Relaxed crystal structures

W4Cr5 (I4/mmm), relaxed in r2SCAN:
{"group": "I4/mmm", "cell": {"a": 9.12, "c": 3.053}, "sites": [["W", "8i", 0.328, 0, 0], ["Cr", "2a", 0, 0, 0], ["Cr", "8h", 0.3347, 0.3347, 0]]}

W4Cr5 (I4/mmm), relaxed in LDA:
{"group": "I4/mmm", "cell": {"a": 8.872, "c": 2.98}, "sites": [["W", "8i", 0.3227, 0, 0], ["Cr", "2a", 0, 0, 0], ["Cr", "8h", 0.3369, 0.3369, 0]]}

WCoB (Pnma), relaxed in r2SCAN:
{"group": "Pnma", "cell": {"a": 5.696, "b": 3.232, "c": 6.572}, "sites": [["W", "4c", 0.027, 0.25, 0.1748], ["Co", "4c", 0.1425, 0.25, 0.5583], ["B", "4c", 0.2707, 0.25, 0.8748]]}

WZnAl2 (I4/mmm), relaxed in r2SCAN:
{"group": "I4/mmm", "cell": {"a": 3.764, "c": 8.237}, "sites": [["W", "2a", 0, 0, 0], ["Zn", "2b", 0, 0, 0.5], ["Al", "4d", 0, 0.5, 0.25]]}

TiWRe2 (Fm-3m), relaxed in r2SCAN:
{"group": "Fm-3m", "cell": {"a": 6.232}, "sites": [["Ti", "4a", 0, 0, 0], ["W", "4b", 0.5, 0.5, 0.5], ["Re", "8c", 0.25, 0.25, 0.25]]}

W2Mo5 (R-3m), relaxed in r2SCAN:
{"group": "R-3m", "cell": {"a": 4.465, "c": 19.123}, "sites": [["W", "6c", 0, 0, 0.4286], ["Mo", "3a", 0, 0, 0], ["Mo", "6c", 0, 0, 0.1429], ["Mo", "6c", 0, 0, 0.2858]]}

W4Mo3 (I4/mmm), relaxed in r2SCAN:
{"group": "I4/mmm", "cell": {"a": 3.161, "c": 22.149}, "sites": [["W", "4e", 0, 0, 0.1431], ["W", "4e", 0, 0, 0.4286], ["Mo", "2a", 0, 0, 0], ["Mo", "4e", 0, 0, 0.2856]]}

W7Mo (Im-3m), relaxed in r2SCAN:
{"group": "Im-3m", "cell": {"a": 6.336}, "sites": [["W", "6b", 0, 0.5, 0.5], ["W", "8c", 0.25, 0.25, 0.25], ["Mo", "2a", 0, 0, 0]]}

W13Mo3 (Amm2), relaxed in r2SCAN:
{"group": "Amm2", "cell": {"a": 6.332, "b": 8.953, "c": 8.953}, "sites": [["W", "2a", 0, 0, 0], ["W", "2a", 0, 0, 0.4991], ["W", "2b", 0.5, 0, 0.4993], ["W", "4c", 0.2501, 0, 0.7498], ["W", "4d", 0, 0.2497, 0.2496], ["W", "4e", 0.5, 0.2496, 0.2496], ["W", "8f", 0.2502, 0.2498, 0.9996], ["Mo", "2b", 0.5, 0, 0.9998], ["Mo", "4c", 0.2502, 0, 0.2495]]}

W3Cr5 (Amm2), relaxed in r2SCAN:
{"group": "Amm2", "cell": {"a": 6.059, "b": 8.555, "c": 8.568}, "sites": [["W", "2a", 0, 0, 0], ["W", "2b", 0.5, 0, 0.4921], ["W", "4c", 0.2522, 0, 0.7464], ["W", "4d", 0, 0.2473, 0.2466], ["Cr", "2a", 0, 0, 0.4935], ["Cr", "2b", 0.5, 0, 0.9986], ["Cr", "4c", 0.2521, 0, 0.2454], ["Cr", "4e", 0.5, 0.2461, 0.2452], ["Cr", "8f", 0.2515, 0.25, 0.996]]}

W11Cr5 (Pm), relaxed in r2SCAN:
{"group": "Pm", "cell": {"a": 6.191, "b": 6.193, "c": 6.194, "beta": 90.13}, "sites": [["W", "1a", 0, 0, 0], ["W", "1a", 0.0007, 0, 0.5057], ["W", "1a", 0.4946, 0, 0.9997], ["W", "1b", 0.4933, 0.5, 0.5056], ["W", "1b", 0.4924, 0.5, 0.9997], ["W", "2c", 0.2447, 0.2519, 0.2546], ["W", "2c", 0.7482, 0.2517, 0.2541], ["W", "2c", 0.7493, 0.252, 0.7516], ["Cr", "1a", 0.4959, 0, 0.5042], ["Cr", "1b", 0.9984, 0.5, 0.5058], ["Cr", "1b", 0.9969, 0.5, 0.0018], ["Cr", "2c", 0.2455, 0.252, 0.7522]]}

W3MoS8 (P-6m2), relaxed in r2SCAN:
{"group": "P-6m2", "cell": {"a": 3.182, "c": 26.098}, "sites": [["W", "1a", 0, 0, 0], ["W", "2h", "1/3", "2/3", 0.2504], ["Mo", "1b", 0, 0, 0.5], ["S", "2g", 0, 0, 0.1906], ["S", "2g", 0, 0, 0.3101], ["S", "2h", "1/3", "2/3", 0.0597], ["S", "2h", "1/3", "2/3", 0.4405]]}

WS2 (P63/mmc), relaxed in r2SCAN:
{"group": "P6_3/mmc", "cell": {"a": 3.182, "c": 13.069}, "sites": [["W", "2c", "1/3", "2/3", 0.25], ["S", "4f", "1/3", "2/3", 0.6307]]}

MoS2 (P63/mmc), relaxed in r2SCAN:
{"group": "P6_3/mmc", "cell": {"a": 3.184, "c": 12.989}, "sites": [["Mo", "2c", "1/3", "2/3", 0.25], ["S", "4f", "1/3", "2/3", 0.6305]]}
